Relaxed structures: Cmcm Ca3VN3(010) on Fd-3m Si(111)

2 cells of Ca3VN3(010) on 7 of Si(111), with [10-1] along [2-31]; the film is strained by +3.6% and +0.7% in the plane and −1.3% along its normal. The learned potential PET-MAD placed the film on the substrate, for up to three pairs of terminations. DFT then relaxed up to 6 Å on each side of the interface, with the rest of the substrate held and the rest of the film rigid, and the same atoms of each slab alone.

The interface (60 Ca, 7 H, 60 N, 112 Si and 20 V atoms), relaxed in r2SCAN+rVV10:
259
Lattice="-1.9202 9.9774 0 -7.6806 -6.6516 0 0 0 64" pbc="T T F"
H -5.749 -3.32 7.321
H -7.669 0.006 7.321
H -3.829 0.006 7.321
H -9.589 3.332 7.321
H -5.749 3.332 7.321
H -1.909 3.332 7.321
H -3.829 6.657 7.321
Si -5.752 -3.322 8.815
Si -7.672 0.004 8.815
Si -3.832 0.004 8.815
Si -9.592 3.33 8.815
Si -5.752 3.33 8.815
Si -1.911 3.33 8.815
Si -3.832 6.655 8.815
Si -7.673 -2.215 9.571
Si -3.833 -2.215 9.571
Si -5.753 1.111 9.571
Si -1.913 1.111 9.571
Si -7.673 4.437 9.571
Si -3.833 4.437 9.571
Si -1.912 7.763 9.571
Si -7.671 -2.214 11.92
Si -3.831 -2.214 11.92
Si -5.751 1.112 11.92
Si -1.911 1.112 11.92
Si -7.671 4.438 11.92
Si -3.831 4.438 11.92
Si -1.911 7.764 11.92
Si -7.671 -4.431 12.699
Si -5.751 -1.106 12.699
Si -1.911 -1.106 12.699
Si -7.671 2.22 12.699
Si -3.831 2.22 12.699
Si -5.751 5.546 12.699
Si -1.91 5.546 12.699
Si -7.681 -4.434 15.046
Si -5.76 -1.109 15.046
Si -1.92 -1.109 15.046
Si -7.681 2.217 15.046
Si -3.84 2.217 15.046
Si -5.76 5.543 15.046
Si -1.92 5.543 15.046
Si -5.76 -3.326 15.83
Si -7.681 0 15.83
Si -3.84 0 15.83
Si 0 0 15.83
Si -5.76 3.326 15.83
Si -1.92 3.326 15.83
Si -3.84 6.652 15.83
Si -5.76 -3.326 18.182
Si -7.681 0 18.182
Si -3.84 0 18.182
Si 0 0 18.182
Si -5.76 3.326 18.182
Si -1.92 3.326 18.182
Si -3.84 6.652 18.182
Si -7.681 -2.217 18.966
Si -3.84 -2.217 18.966
Si -5.76 1.109 18.966
Si -1.92 1.109 18.966
Si -7.681 4.434 18.966
Si -3.84 4.434 18.966
Si -1.92 7.76 18.966
Si -7.681 -2.217 21.317
Si -3.84 -2.217 21.317
Si -5.76 1.109 21.317
Si -1.92 1.109 21.317
Si -7.681 4.434 21.317
Si -3.84 4.434 21.317
Si -1.92 7.76 21.317
Si -7.681 -4.434 22.101
Si -5.76 -1.109 22.101
Si -1.92 -1.109 22.101
Si -7.681 2.217 22.101
Si -3.84 2.217 22.101
Si -5.76 5.543 22.101
Si -1.92 5.543 22.101
Si -7.681 -4.434 24.453
Si -5.76 -1.109 24.453
Si -1.92 -1.109 24.453
Si -7.681 2.217 24.453
Si -3.84 2.217 24.453
Si -5.76 5.543 24.453
Si -1.92 5.543 24.453
Si -5.76 -3.326 25.237
Si -7.681 0 25.237
Si -3.84 0 25.237
Si 0 0 25.237
Si -5.76 3.326 25.237
Si -1.92 3.326 25.237
Si -3.84 6.652 25.237
Si -5.788 -3.369 27.573
Si -7.665 -0.022 27.598
Si -3.811 0.036 27.61
Si -0.026 -0.002 27.636
Si -5.785 3.288 27.578
Si -1.908 3.321 27.563
Si -3.837 6.692 27.581
Si -3.857 4.437 28.185
Si -3.899 -2.204 28.274
Si -7.679 -2.243 28.379
Si -5.751 1.08 28.419
Si -7.681 4.389 28.402
Si -1.877 7.747 28.409
Si -1.914 1.169 28.493
Si -3.966 4.553 30.454
Si -3.979 -2.199 30.576
Si -7.8 -2.29 30.736
Si -5.757 1.056 30.814
Si -7.59 4.383 30.771
Si -1.992 7.649 30.751
Si -1.998 1.225 30.89
Si -2.045 -1.117 31.185
Si -2.122 5.363 31.538
Si -5.692 5.679 31.499
Si -5.888 -1.263 31.648
Si -7.53 -4.487 31.666
Si -7.686 2.087 31.693
Si -4.038 2.619 31.679
N -5.955 -1.456 33.438
N -4.261 3.116 33.367
Ca -2.426 9.388 33.426
N -7.267 -4.558 33.453
N -7.611 1.964 33.495
Ca -5.073 0.885 33.599
Ca -3.382 -2.073 33.664
Ca -8.358 -0.358 33.718
Ca -6.557 4.135 33.678
Ca -2.014 2.473 33.803
N -2.778 0.231 33.995
N -3.091 6.955 34.053
V -6.546 -3.058 34.245
V -3.56 5.313 34.202
V -7.522 1.926 35.384
V -2.709 0.189 35.699
N -6.533 -3.096 36.024
N -3.649 5.075 36.029
N -7.991 0.364 36.141
N -6.95 3.47 36.112
N -2.097 1.871 36.244
Ca -7.366 -5.486 36.299
N -3.313 -1.473 36.262
Ca -4.474 2.817 36.264
Ca -1.297 4.301 36.348
Ca -6.011 6.087 36.321
Ca -2.847 7.542 36.299
Ca -5.714 -0.734 36.351
Ca -6.54 -3.132 38.551
Ca -3.327 -1.595 38.636
Ca -8.127 0.068 38.636
Ca -2.072 1.987 38.632
Ca -6.872 3.65 38.632
Ca -3.66 5.183 38.551
N -7.436 -5.708 38.725
N -5.643 -0.551 38.725
N -4.556 2.606 38.725
N -1.26 4.353 38.724
N -6.06 6.015 38.724
N -2.762 7.763 38.725
V -5.101 1.028 39.444
V -2.22 9.342 39.444
V -1.26 4.353 40.532
V -6.061 6.016 40.532
Ca -7.166 -4.92 41.343
N -3.597 -2.383 41.252
Ca -5.914 -1.34 41.342
N -8.398 -0.72 41.252
N -5.098 1.027 41.252
N -1.8 2.775 41.255
Ca -4.286 3.395 41.343
N -6.601 4.438 41.255
Ca -3.033 6.974 41.342
N -2.218 9.341 41.252
Ca -2.699 0.197 41.424
Ca -7.499 1.86 41.424
Ca -5.1 1.026 43.642
Ca -2.22 9.34 43.642
Ca -3.512 -2.171 43.722
Ca -8.312 -0.508 43.722
Ca -1.887 2.562 43.726
Ca -6.687 4.225 43.726
N -7.083 -4.709 43.815
N -5.996 -1.551 43.815
N -2.7 0.195 43.815
N -7.5 1.858 43.815
N -4.203 3.606 43.815
N -3.116 6.763 43.815
V -6.541 -3.129 44.534
V -3.66 5.185 44.534
V -2.7 0.196 45.623
V -7.501 1.858 45.623
N -6.538 -3.13 46.342
N -3.241 -1.382 46.345
N -8.041 0.281 46.345
N -2.157 1.774 46.342
N -6.958 3.437 46.342
N -3.658 5.184 46.342
Ca -7.354 -5.497 46.432
Ca -5.726 -0.763 46.433
Ca -4.473 2.817 46.432
Ca -2.846 7.552 46.433
Ca -1.259 4.354 46.514
Ca -6.059 6.017 46.514
Ca -6.54 -3.132 48.732
Ca -3.66 5.183 48.732
Ca -3.327 -1.595 48.816
Ca -8.127 0.068 48.816
Ca -2.072 1.987 48.812
Ca -6.872 3.65 48.812
N -7.436 -5.708 48.905
N -5.643 -0.551 48.906
N -4.556 2.606 48.905
N -1.26 4.353 48.905
N -6.06 6.015 48.905
N -2.762 7.763 48.906
V -5.101 1.028 49.624
V -2.22 9.342 49.624
V -1.26 4.353 50.713
V -6.061 6.016 50.713
N -3.597 -2.383 51.432
N -8.398 -0.72 51.432
N -5.098 1.027 51.432
N -1.8 2.775 51.435
N -6.601 4.438 51.435
N -2.218 9.341 51.432
Ca -7.166 -4.92 51.524
Ca -5.914 -1.34 51.522
Ca -4.286 3.395 51.524
Ca -3.033 6.974 51.522
Ca -2.699 0.197 51.605
Ca -7.499 1.86 51.605
Ca -5.099 1.023 53.799
Ca -2.219 9.338 53.799
Ca -3.512 -2.154 53.892
Ca -8.312 -0.491 53.892
Ca -1.887 2.543 53.895
Ca -6.687 4.206 53.895
N -7.093 -4.726 53.967
N -5.986 -1.53 53.97
N -2.701 0.194 53.957
N -7.501 1.857 53.957
N -4.213 3.588 53.967
N -3.105 6.785 53.97
V -6.538 -3.13 54.63
V -3.658 5.185 54.63
V -2.698 0.193 55.76
V -7.499 1.855 55.76
Ca -7.318 -5.379 56.439
N -6.546 -3.13 56.412
N -3.265 -1.427 56.376
Ca -5.762 -0.884 56.441
N -8.065 0.236 56.376
N -2.148 1.814 56.373
Ca -4.438 2.935 56.439
N -6.949 3.477 56.373
N -3.666 5.185 56.412
Ca -2.881 7.43 56.441
Ca -1.258 4.359 56.746
Ca -6.058 6.022 56.746

The strained slab of Cmcm Ca3VN3(010) alone (60 Ca, 60 N and 20 V atoms), relaxed in r2SCAN+rVV10:
140
Lattice="-1.9202 9.9774 0 -7.6806 -6.6516 0 0 0 38.4" pbc="T T F"
Ca -5.119 1.019 7.529
Ca -2.236 9.34 7.529
Ca -3.499 -2.07 7.827
Ca -8.303 -0.406 7.827
N -2.721 0.192 7.829
N -7.521 1.855 7.829
Ca -1.936 2.452 7.825
Ca -6.733 4.114 7.825
N -7.122 -4.758 7.878
N -5.998 -1.511 7.879
N -4.241 3.557 7.879
N -3.117 6.804 7.879
V -6.557 -3.135 8.501
V -3.676 5.179 8.502
V -2.717 0.191 9.613
V -7.517 1.854 9.613
N -6.558 -3.135 10.303
N -3.272 -1.408 10.287
N -8.072 0.255 10.287
N -2.163 1.791 10.286
N -6.962 3.454 10.286
N -3.677 5.18 10.304
Ca -7.371 -5.489 10.377
Ca -5.744 -0.781 10.378
Ca -4.491 2.825 10.377
Ca -2.863 7.534 10.378
Ca -1.277 4.347 10.476
Ca -6.077 6.011 10.476
Ca -6.558 -3.136 12.673
Ca -3.677 5.178 12.673
N -7.454 -5.713 12.847
Ca -3.345 -1.6 12.758
N -5.66 -0.556 12.847
Ca -8.145 0.063 12.758
Ca -2.089 1.982 12.754
N -4.574 2.601 12.847
Ca -6.89 3.645 12.754
N -1.277 4.348 12.846
N -6.078 6.011 12.846
N -2.78 7.758 12.847
V -5.118 1.023 13.566
V -2.238 9.337 13.566
V -1.278 4.348 14.654
V -6.078 6.011 14.654
N -3.615 -2.388 15.374
N -8.415 -0.725 15.374
N -5.116 1.022 15.373
N -1.818 2.77 15.377
N -6.619 4.433 15.377
N -2.236 9.337 15.373
Ca -7.184 -4.925 15.465
Ca -5.931 -1.345 15.464
Ca -2.717 0.192 15.546
Ca -7.517 1.855 15.546
Ca -4.304 3.39 15.465
Ca -3.051 6.97 15.464
Ca -3.53 -2.175 17.844
Ca -8.33 -0.513 17.844
Ca -5.117 1.021 17.764
Ca -1.905 2.557 17.848
Ca -6.705 4.22 17.848
Ca -2.237 9.335 17.764
N -7.101 -4.713 17.937
N -6.014 -1.556 17.937
N -2.718 0.191 17.936
N -7.518 1.853 17.936
N -4.22 3.601 17.937
N -3.134 6.759 17.937
V -6.558 -3.134 18.656
V -3.678 5.18 18.656
V -2.718 0.191 19.745
V -7.519 1.854 19.745
N -6.556 -3.135 20.464
N -3.258 -1.387 20.467
N -8.059 0.276 20.467
N -2.175 1.769 20.464
N -6.975 3.432 20.464
N -3.676 5.179 20.464
Ca -7.372 -5.502 20.554
Ca -5.744 -0.768 20.555
Ca -4.491 2.812 20.554
Ca -1.277 4.349 20.637
Ca -6.077 6.012 20.637
Ca -2.864 7.547 20.555
Ca -6.558 -3.136 22.854
Ca -3.345 -1.6 22.938
Ca -8.145 0.063 22.938
Ca -2.089 1.982 22.934
Ca -6.89 3.645 22.934
Ca -3.677 5.178 22.854
N -7.454 -5.713 23.027
N -5.66 -0.556 23.028
N -4.574 2.601 23.027
N -1.277 4.348 23.027
N -6.078 6.011 23.027
N -2.78 7.758 23.028
V -5.118 1.023 23.746
V -2.238 9.337 23.746
V -1.278 4.348 24.835
V -6.078 6.011 24.835
Ca -7.184 -4.925 25.646
N -3.615 -2.388 25.554
Ca -5.931 -1.345 25.644
N -8.415 -0.725 25.554
N -5.116 1.022 25.554
N -1.818 2.77 25.557
Ca -4.304 3.39 25.646
N -6.619 4.433 25.557
Ca -3.051 6.97 25.644
N -2.236 9.337 25.554
Ca -2.717 0.192 25.727
Ca -7.517 1.855 25.727
Ca -5.117 1.018 27.921
Ca -2.237 9.333 27.921
Ca -3.529 -2.158 28.014
Ca -8.33 -0.495 28.014
Ca -1.905 2.538 28.017
Ca -6.705 4.201 28.017
N -7.111 -4.731 28.089
N -6.003 -1.534 28.092
N -2.719 0.189 28.079
N -7.519 1.852 28.079
N -4.23 3.583 28.089
N -3.123 6.78 28.092
V -6.556 -3.135 28.752
V -3.675 5.18 28.752
V -2.716 0.188 29.882
V -7.516 1.85 29.882
N -6.564 -3.135 30.534
N -3.282 -1.432 30.498
N -8.083 0.231 30.498
N -2.166 1.809 30.495
N -6.966 3.472 30.495
N -3.683 5.18 30.534
Ca -7.336 -5.384 30.561
Ca -5.779 -0.889 30.563
Ca -4.456 2.931 30.561
Ca -2.899 7.425 30.563
Ca -1.276 4.354 30.868
Ca -6.076 6.017 30.868
